Relaxed point defects in Pb4HfTi3O12 (I4mm)

Each is one defect in a periodic cell, named by the atoms that it adds and removes. Nearby atoms may have rearranged, and its site needn't be the most stable one. Unless it was free, the lattice is the bulk crystal's, which may come from another functional.

Pb in place of one O atom (Hf4O47Pb17Ti12, charge +3, atomic moments summing to 0.7 μB), loosely relaxed in r2SCAN:
80
Lattice="-7.8724 7.8724 0 7.8724 7.8724 0 0 7.8724 -8.5682" pbc="T T T"
Ti -3.918 11.807 -8.409
Ti 0.034 11.811 -8.412
Hf 0.001 7.817 -8.251
Ti 3.971 11.81 -8.343
Ti -3.98 15.688 -8.299
Hf 0.007 15.802 -8.269
Ti 3.916 15.785 -8.313
O -0.018 9.882 -8.066
O -1.994 11.811 -8.074
O 1.956 11.812 -8.125
O -0.017 13.74 -8.063
O -3.935 13.747 -7.964
O 3.914 13.794 -8.025
O 5.829 15.703 -7.992
O -2.047 15.786 -8.012
O 2.029 15.79 -7.986
O -3.965 17.695 -8.027
O 3.941 17.734 -7.984
O -0.034 17.864 -8.028
O -0.042 21.506 -8.004
O -5.858 15.697 -7.947
O -1.995 19.689 -7.855
O 1.998 19.686 -7.903
Ti 0.169 19.685 -7.564
Pb 2.002 9.916 -6.48
Pb 2.005 13.708 -6.488
Pb -1.963 9.943 -6.44
Pb -1.96 13.677 -6.446
Pb 5.747 13.795 -6.377
Pb -2.128 17.691 -6.395
Pb -5.626 13.778 -6.222
Pb 2.244 17.698 -6.243
O 0.003 11.804 -6.118
O 3.853 11.809 -6.006
O -0.031 15.822 -5.959
O -0.033 7.837 -5.928
O -3.961 15.729 -5.921
O 3.904 15.762 -5.93
O -3.926 11.805 -5.832
O 0.086 19.68 -5.761
Ti 0.071 11.825 -4.34
Ti -3.988 7.827 -4.15
Ti 0.002 15.715 -4.176
Ti -0.014 7.922 -4.143
Ti 3.892 7.912 -4.142
Hf 3.919 11.813 -4.051
O 0.067 13.807 -3.951
Ti 0.067 3.942 -3.871
O 0.052 9.843 -3.867
Hf -3.845 11.801 -3.855
O -1.981 7.806 -3.779
O 1.965 7.86 -3.757
O -1.783 11.824 -3.79
O 1.896 11.806 -3.759
O -1.976 15.796 -3.761
O 1.956 15.774 -3.776
O 0.026 5.898 -3.684
O -3.919 9.733 -3.67
O 3.899 9.783 -3.733
O 5.958 11.814 -3.692
O 3.892 13.836 -3.743
O -3.917 13.879 -3.675
O 0.02 17.727 -3.685
O -5.916 11.811 -3.585
Pb 1.927 9.755 -2.207
Pb 1.87 13.835 -2.192
Pb -1.885 5.847 -2.123
Pb 1.881 6.021 -2.095
Pb -5.998 9.716 -2.097
Pb 5.996 9.9 -2.119
Pb -2.22 9.223 -1.991
Pb -2.168 14.346 -2.045
O -0.051 3.939 -1.665
O -0.005 7.917 -1.679
O -0.027 15.689 -1.667
O 3.96 7.901 -1.57
O -3.744 11.811 -1.584
Pb -0.908 11.758 -1.598
O 3.887 11.81 -1.624
O -3.997 7.802 -1.548

Pb in place of one O atom (Hf4O47Pb17Ti12, charge +1, atomic moments summing to 0.6 μB), loosely relaxed in r2SCAN:
80
Lattice="-7.8724 7.8724 0 7.8724 7.8724 0 0 7.8724 -8.5682" pbc="T T T"
Ti -3.974 11.808 -8.447
Ti 0.019 11.808 -8.378
Ti 4.014 11.807 -8.332
Ti -3.959 15.72 -8.344
Ti 3.914 15.77 -8.343
Hf -0.003 7.835 -8.231
Hf -0.004 15.779 -8.232
O -0.028 9.882 -8.066
O -2.047 11.806 -8.146
O 1.954 11.808 -8.057
O -0.029 13.734 -8.065
O -3.979 13.754 -8.032
O 3.913 13.783 -8.028
O 5.821 15.704 -8.042
O -2.052 15.784 -8.041
O -3.96 17.706 -8.028
O 3.894 17.735 -8.032
O -5.849 15.72 -7.949
O 2.023 15.769 -7.949
O 1.934 19.68 -7.93
O -0.012 17.773 -7.765
O -2.026 19.679 -7.828
O -0.012 21.587 -7.765
Ti 0.058 19.679 -7.593
Pb 2.016 9.945 -6.458
Pb 2.016 13.671 -6.459
Pb -2.012 9.985 -6.446
Pb -2.014 13.632 -6.447
Pb -5.717 13.808 -6.305
Pb 5.755 13.796 -6.341
Pb -2.117 17.688 -6.34
Pb 2.155 17.68 -6.304
O -0.14 11.806 -6.166
O 3.907 11.809 -5.981
O -0.058 7.835 -5.946
O -3.884 11.81 -5.873
O -3.94 15.697 -5.913
O -0.059 15.783 -5.946
O 3.93 15.789 -5.915
O -0.129 19.682 -5.685
Ti 0.049 11.812 -4.332
Ti -0.028 7.935 -4.169
Ti -0.029 15.682 -4.168
Ti -3.945 7.874 -4.145
Ti 3.927 7.871 -4.142
O 0.064 9.799 -4.024
O 1.91 11.807 -4.009
Hf 3.909 11.808 -4.018
O 0.064 13.817 -4.03
Ti 0.017 3.937 -3.878
Hf -3.848 11.808 -3.888
O 1.968 7.828 -3.78
O 1.968 15.788 -3.779
O -0.007 5.91 -3.65
O -1.972 7.861 -3.731
O -3.924 9.759 -3.662
O 3.941 9.758 -3.747
O -1.821 11.807 -3.737
O -3.923 13.856 -3.661
O 3.937 13.858 -3.746
O -1.971 15.753 -3.73
O -5.931 11.807 -3.641
O 5.937 11.808 -3.588
O -0.007 17.706 -3.65
Pb 1.946 9.608 -2.204
Pb 1.949 14.008 -2.201
Pb -1.882 5.907 -2.118
Pb 1.873 5.961 -2.11
Pb -6.001 9.783 -2.107
Pb 5.992 9.836 -2.117
Pb -2.127 9.483 -2.01
Pb -2.129 14.132 -2.003
O 0.029 8.006 -1.651
O 3.783 11.808 -1.66
O 0.03 15.608 -1.651
O 0 3.935 -1.628
O -3.977 7.863 -1.578
O 3.898 7.88 -1.577
O -3.803 11.807 -1.584
Pb -0.152 11.82 -1.649

Pb in place of one O atom (Hf4O47Pb17Ti12, charge -1, atomic moments summing to 0.6 μB), loosely relaxed in r2SCAN:
80
Lattice="-7.8724 7.8724 0 7.8724 7.8724 0 0 7.8724 -8.5682" pbc="T T T"
Ti -3.958 11.786 -8.43
Ti 0.005 11.815 -8.388
Ti 3.914 11.829 -8.423
Ti 0.003 19.676 -8.386
Ti -3.95 15.749 -8.303
O -2.054 15.733 -8.284
Ti 3.947 15.746 -8.302
Hf 0.001 7.874 -8.218
Hf -0.056 15.744 -8.165
O -1.991 11.791 -8.097
O -3.971 13.717 -8.079
O 5.842 15.742 -8.117
O -3.961 17.768 -8.079
O -1.989 19.701 -8.091
O 0.019 9.924 -8.018
O 1.974 11.86 -8.038
O 3.909 13.756 -7.96
O 3.911 17.732 -7.965
O 1.971 19.623 -8.041
O 0.024 21.567 -8.01
O 0 13.698 -7.91
O -0.007 17.789 -7.92
O 2.009 15.745 -7.829
O -5.854 15.746 -7.732
Pb -2.061 9.933 -6.419
Pb 2.014 9.959 -6.403
Pb -2.044 13.571 -6.423
Pb -5.854 13.651 -6.417
Pb 2.025 13.698 -6.388
Pb 5.811 13.693 -6.415
Pb 2.024 17.79 -6.389
Pb -2.038 17.926 -6.416
O -3.479 15.743 -6.167
O -0.443 7.884 -6.035
O -3.906 11.825 -5.938
O 3.973 11.79 -5.937
O -0.118 15.748 -5.879
O -0.065 11.766 -5.842
O 4.049 15.746 -5.825
O -0.062 19.713 -5.846
Ti -3.3 15.745 -4.387
Ti -0.484 7.877 -4.241
Ti -0.005 4.02 -4.063
Pb 2.05 7.847 -4.062
Ti -4.005 7.873 -4.056
Ti -0.006 11.734 -4.06
Ti 0.097 15.749 -4.1
Hf 3.922 11.748 -3.952
Hf -3.954 11.869 -3.954
O 4.352 9.732 -3.895
O -3.5 13.878 -3.901
O -0.301 5.965 -3.823
O -0.278 9.778 -3.794
O 1.969 15.738 -3.79
O -4.016 9.824 -3.694
O 1.898 11.533 -3.741
O -5.976 12.09 -3.74
O 0.075 13.735 -3.726
O 3.868 13.794 -3.696
O 0.085 17.751 -3.725
O -1.912 11.785 -3.589
O 5.963 11.814 -3.591
O -2.212 7.878 -3.4
O -1.66 15.748 -3.406
Pb -5.963 9.742 -2.058
Pb 6.029 9.864 -2.098
Pb -1.844 13.757 -2.098
Pb 1.914 13.88 -2.06
Pb -1.957 5.921 -2.037
Pb -1.964 9.837 -2.037
Pb 1.843 9.735 -1.855
Pb 1.867 6.02 -1.833
O 3.898 11.687 -1.659
O -3.972 11.928 -1.654
O 0.013 4.025 -1.59
O 0.01 11.727 -1.588
O 0.312 15.742 -1.598
O -4.269 7.872 -1.509
O 0.047 7.862 -1.547
O 3.879 7.866 -1.464

Pb in place of one Hf atom (Hf3O48Pb17Ti12, charge -2), loosely relaxed in r2SCAN:
80
Lattice="-7.8724 7.8724 0 7.8724 7.8724 0 0 7.8724 -8.5682" pbc="T T T"
Pb 0.004 7.868 -8.479
Ti -3.927 11.807 -8.402
Ti 0.006 11.826 -8.368
Ti 3.942 11.808 -8.402
Ti -3.918 15.745 -8.368
Ti 3.921 15.746 -8.366
Ti 0.005 19.666 -8.365
Hf 0.007 15.743 -8.226
O -1.994 11.829 -8.019
O 1.989 11.833 -8.028
O -0.012 13.718 -7.961
O -3.915 13.752 -8.019
O 3.915 13.754 -8.021
O -2.027 15.742 -7.973
O 2.026 15.743 -7.975
O -3.914 17.737 -8.024
O 3.913 17.735 -8.026
O -0.012 17.77 -7.973
O -1.995 19.662 -8.018
O 1.99 19.656 -8.026
O -0.005 10.072 -7.776
O -5.673 15.746 -7.776
O 5.672 15.746 -7.765
O -0.003 21.415 -7.762
Pb -1.972 9.864 -6.414
Pb 1.999 9.861 -6.421
Pb -2.025 13.708 -6.413
Pb 2.063 13.692 -6.416
Pb -5.865 13.753 -6.425
Pb 5.89 13.751 -6.419
Pb -2.024 17.781 -6.413
Pb 2.06 17.798 -6.415
O -0.033 15.75 -5.988
O -3.958 11.8 -5.936
O 3.919 11.818 -5.936
O 0 11.835 -5.82
O -3.913 15.745 -5.831
O 3.892 15.743 -5.816
O 0.002 19.636 -5.822
O -0.019 7.89 -5.729
Ti 0.006 3.933 -4.07
Ti -3.929 7.872 -4.064
Ti 3.948 7.872 -4.077
Ti 0.005 11.811 -4.069
Ti 0.023 15.745 -4.143
Ti 0.006 7.874 -3.989
Hf -3.931 11.806 -3.988
Hf 3.941 11.809 -3.987
O 0.004 13.757 -3.833
O -1.995 15.746 -3.836
O 1.98 15.743 -3.824
O 0.004 17.731 -3.823
O 0 5.901 -3.661
O -1.976 7.874 -3.651
O 1.97 7.873 -3.66
O -3.951 9.782 -3.656
O 3.93 9.784 -3.664
O -5.959 11.805 -3.652
O -1.91 11.807 -3.668
O 1.913 11.812 -3.65
O 5.963 11.807 -3.67
O -3.944 13.832 -3.668
O 3.925 13.834 -3.658
O 0.001 9.845 -3.643
Pb 6 9.747 -2.195
Pb -5.974 9.761 -2.182
Pb -1.871 13.866 -2.196
Pb 1.896 13.852 -2.182
O -0.038 15.739 -2.179
Pb -1.899 5.95 -2.105
Pb 1.931 5.962 -2.109
Pb -1.901 9.791 -2.105
Pb 1.93 9.783 -2.109
O -0.012 3.874 -1.584
O -4.026 7.872 -1.585
O -0.014 7.867 -1.64
O 3.994 7.87 -1.584
O -3.939 11.807 -1.625
O 3.935 11.812 -1.625
O -0.012 11.89 -1.581

Pb in place of one Hf atom (Hf3O48Pb17Ti12, charge -1, atomic moments summing to 0.9 μB), loosely relaxed in r2SCAN:
80
Lattice="-7.8724 7.8724 0 7.8724 7.8724 0 0 7.8724 -8.5682" pbc="T T T"
Pb 0.002 7.87 -8.42
Ti -3.927 11.807 -8.397
Ti 0.007 11.824 -8.37
Ti 3.943 11.809 -8.396
Ti -3.919 15.745 -8.37
Ti 3.923 15.745 -8.369
Ti 0.007 19.665 -8.37
Hf 0.003 15.744 -8.245
O -1.99 11.818 -8.016
O 1.983 11.822 -8.023
O -0.013 13.713 -7.957
O -3.927 13.757 -8.016
O 3.926 13.759 -8.018
O -2.031 15.743 -7.959
O 2.029 15.743 -7.971
O -3.926 17.732 -8.02
O 3.923 17.73 -8.022
O -0.012 17.774 -7.965
O -1.99 19.673 -8.015
O 1.983 19.668 -8.023
O -0.006 10.007 -7.832
O -5.737 15.745 -7.834
O 5.737 15.745 -7.825
O -0.006 21.48 -7.823
Pb -1.991 9.882 -6.414
Pb 2.019 9.878 -6.415
Pb -5.847 13.735 -6.415
Pb -2.034 13.699 -6.417
Pb 2.068 13.689 -6.415
Pb 5.871 13.734 -6.414
Pb -2.031 17.79 -6.417
Pb 2.065 17.801 -6.414
O -3.957 11.802 -5.934
O 3.921 11.814 -5.935
O -0.011 15.748 -5.941
O -0.013 7.884 -5.779
O -0.002 11.821 -5.835
O -3.928 15.745 -5.838
O 3.908 15.745 -5.834
O -0.002 19.656 -5.836
Ti 0.004 3.932 -4.079
Ti -3.931 7.871 -4.076
Ti 3.95 7.872 -4.081
Ti 0.003 11.812 -4.078
Ti 0.015 15.746 -4.129
Ti 0.007 7.872 -4.031
Hf -3.933 11.808 -3.981
Hf 3.94 11.808 -3.982
O -0.002 13.771 -3.798
O -1.98 15.745 -3.795
O 1.967 15.743 -3.796
O -0.001 17.718 -3.792
O -0.001 5.903 -3.683
O -1.973 7.874 -3.678
O 1.967 7.873 -3.68
O -3.949 9.779 -3.664
O 0 9.842 -3.671
O 3.928 9.781 -3.668
O -5.965 11.805 -3.658
O -1.909 11.805 -3.672
O 1.908 11.811 -3.657
O 5.965 11.809 -3.673
O -3.945 13.835 -3.671
O 3.927 13.837 -3.666
Pb -5.962 9.771 -2.177
Pb 5.989 9.762 -2.184
Pb 1.911 13.845 -2.176
Pb -1.883 13.852 -2.184
Pb -1.892 5.961 -2.109
Pb 1.922 5.971 -2.114
Pb -1.893 9.782 -2.108
Pb 1.922 9.774 -2.114
O -0.019 15.739 -2.006
O -0.013 3.894 -1.576
O -3.998 7.872 -1.576
O -0.012 7.869 -1.647
O 3.972 7.871 -1.575
O -3.941 11.807 -1.618
O 3.935 11.812 -1.619
O -0.012 11.862 -1.575

Pb in place of one Ti atom (Hf4O48Pb17Ti11, charge -2), loosely relaxed in r2SCAN:
80
Lattice="-7.8724 7.8724 0 7.8724 7.8724 0 0 7.8724 -8.5682" pbc="T T T"
Ti -3.905 11.807 -8.399
Ti 3.968 11.811 -8.402
Ti 3.94 15.742 -8.433
O 5.786 15.779 -8.372
Ti 0.008 19.694 -8.353
Hf 0.015 7.869 -8.337
Ti 0.012 11.79 -8.35
Ti -3.963 15.744 -8.294
Hf -0.006 15.74 -8.163
O -0.034 9.908 -8.037
O -2.002 11.844 -8.035
O 1.977 11.796 -7.995
O 3.921 13.749 -8.046
O -3.962 13.765 -7.97
O -3.967 17.723 -7.972
O 3.899 17.744 -8.05
O -2.003 19.631 -8.035
O 1.971 19.701 -7.997
O -0.054 21.576 -8.048
O -0.007 13.701 -7.916
O -5.872 15.74 -7.917
O -2.057 15.745 -7.897
O 2.023 15.742 -7.931
O -0.002 17.781 -7.923
O -0.601 7.859 -6.418
Pb -1.98 9.809 -6.447
Pb 2.103 9.973 -6.406
Pb -5.767 13.645 -6.408
Pb -2.029 13.678 -6.382
Pb 2.067 13.703 -6.421
Pb 5.899 13.78 -6.433
Pb -2.026 17.799 -6.381
Pb 2.063 17.784 -6.424
O 3.854 11.739 -5.941
O 0.022 11.763 -5.867
O -4.017 11.873 -5.945
O -0.017 15.746 -5.883
O 4.061 15.745 -5.914
O 0.016 19.726 -5.869
O -3.965 15.75 -5.838
Pb 0.088 7.875 -4.31
Ti 0.011 3.896 -4.075
Ti -3.934 7.872 -4.117
Ti 0.012 11.848 -4.074
Ti 0.029 15.744 -4.074
Ti 4.002 7.873 -4.038
Hf -3.91 11.797 -3.977
Hf 3.963 11.817 -3.973
O 1.973 15.747 -3.772
O -3.97 9.777 -3.713
O 3.977 9.802 -3.663
O -5.94 11.773 -3.666
O 1.932 11.839 -3.661
O 5.969 11.752 -3.713
O -1.904 11.869 -3.712
O -3.896 13.814 -3.67
O 0.029 13.806 -3.727
O 3.896 13.839 -3.716
O -1.915 15.743 -3.701
O 0.028 17.682 -3.725
O -0.005 5.683 -3.509
O -2.148 7.869 -3.539
O 2.227 7.872 -3.491
O -0.008 10.063 -3.501
Pb -1.828 6.011 -2.075
Pb 1.949 5.958 -2.109
Pb -1.835 9.734 -2.077
Pb -5.918 9.776 -2.14
Pb 1.95 9.789 -2.111
Pb 6.014 9.768 -2.116
Pb -1.861 13.843 -2.121
Pb 1.954 13.843 -2.139
O 0.046 15.746 -1.778
O 3.896 7.864 -1.613
O -3.942 11.79 -1.616
O 3.927 11.83 -1.615
O -0.006 3.865 -1.532
O -4.031 7.867 -1.481
O -0.107 7.865 -1.531
O -0.008 11.875 -1.536

Pb in place of one Ti atom (Hf4O48Pb17Ti11, charge -1, atomic moments summing to 0.9 μB), relaxed in r2SCAN:
80
Lattice="-7.8724 7.8724 0 7.8724 7.8724 0 0 7.8724 -8.5682" pbc="T T T"
Ti -3.91 11.798 -8.394
Ti 0.007 11.798 -8.362
Ti 3.963 11.815 -8.394
Ti 3.935 15.742 -8.399
Ti 0.007 19.688 -8.365
Hf 0.021 7.87 -8.333
Ti -3.95 15.743 -8.331
Hf -0.002 15.743 -8.191
O 5.808 15.769 -8.166
O -0.028 9.91 -8.031
O -1.997 11.832 -8.027
O 1.975 11.797 -8.001
O -3.954 13.764 -7.987
O 3.919 13.755 -8.032
O -5.856 15.737 -7.953
O -3.964 17.722 -7.99
O 3.897 17.739 -8.034
O -1.999 19.644 -8.023
O 1.968 19.705 -8.003
O -0.056 21.579 -8.043
O -0.008 13.704 -7.936
O -2.047 15.747 -7.933
O 2.03 15.741 -7.93
O -0.002 17.782 -7.933
Pb -1.978 9.815 -6.463
Pb 5.901 13.778 -6.456
Pb 2.083 9.955 -6.433
Pb -5.781 13.66 -6.43
Pb -2.022 13.693 -6.401
Pb 2.055 13.705 -6.414
Pb -2.021 17.788 -6.4
Pb 2.052 17.782 -6.416
O -0.365 7.865 -6.275
O 3.876 11.758 -5.952
O -3.999 11.86 -5.953
O 0.01 11.773 -5.864
O -0.017 15.743 -5.891
O 4.027 15.747 -5.884
O -0.001 19.724 -5.863
O -3.952 15.742 -5.849
Pb 0.046 7.87 -4.195
Ti 0.011 3.895 -4.082
Ti -3.947 7.872 -4.1
Ti 4.002 7.871 -4.068
Ti 0.013 11.848 -4.083
Ti 0.021 15.744 -4.093
Hf -3.922 11.803 -3.987
Hf 3.95 11.81 -3.985
O 1.964 15.746 -3.766
O -3.962 9.783 -3.701
O 3.967 9.789 -3.669
O -5.95 11.786 -3.669
O 1.923 11.826 -3.666
O 5.965 11.766 -3.698
O -1.907 11.855 -3.7
O -3.907 13.825 -3.67
O 0.015 13.801 -3.731
O 3.903 13.833 -3.702
O -1.927 15.743 -3.712
O 0.012 17.688 -3.733
O -2.115 7.869 -3.553
O 2.155 7.872 -3.553
O -0.014 10.005 -3.555
O -0.011 5.736 -3.549
Pb 1.965 5.94 -2.091
Pb -1.878 5.963 -2.07
Pb -5.932 9.774 -2.14
Pb -1.878 9.777 -2.072
Pb 1.964 9.805 -2.091
Pb 6.003 9.779 -2.125
Pb -1.87 13.828 -2.128
Pb 1.945 13.842 -2.138
O 0.035 15.749 -1.753
O -0.047 7.873 -1.567
O 3.911 7.869 -1.583
O -3.94 11.8 -1.612
O -0.016 11.846 -1.553
O 3.931 11.819 -1.612
O -0.013 3.888 -1.55
O -4.02 7.868 -1.52
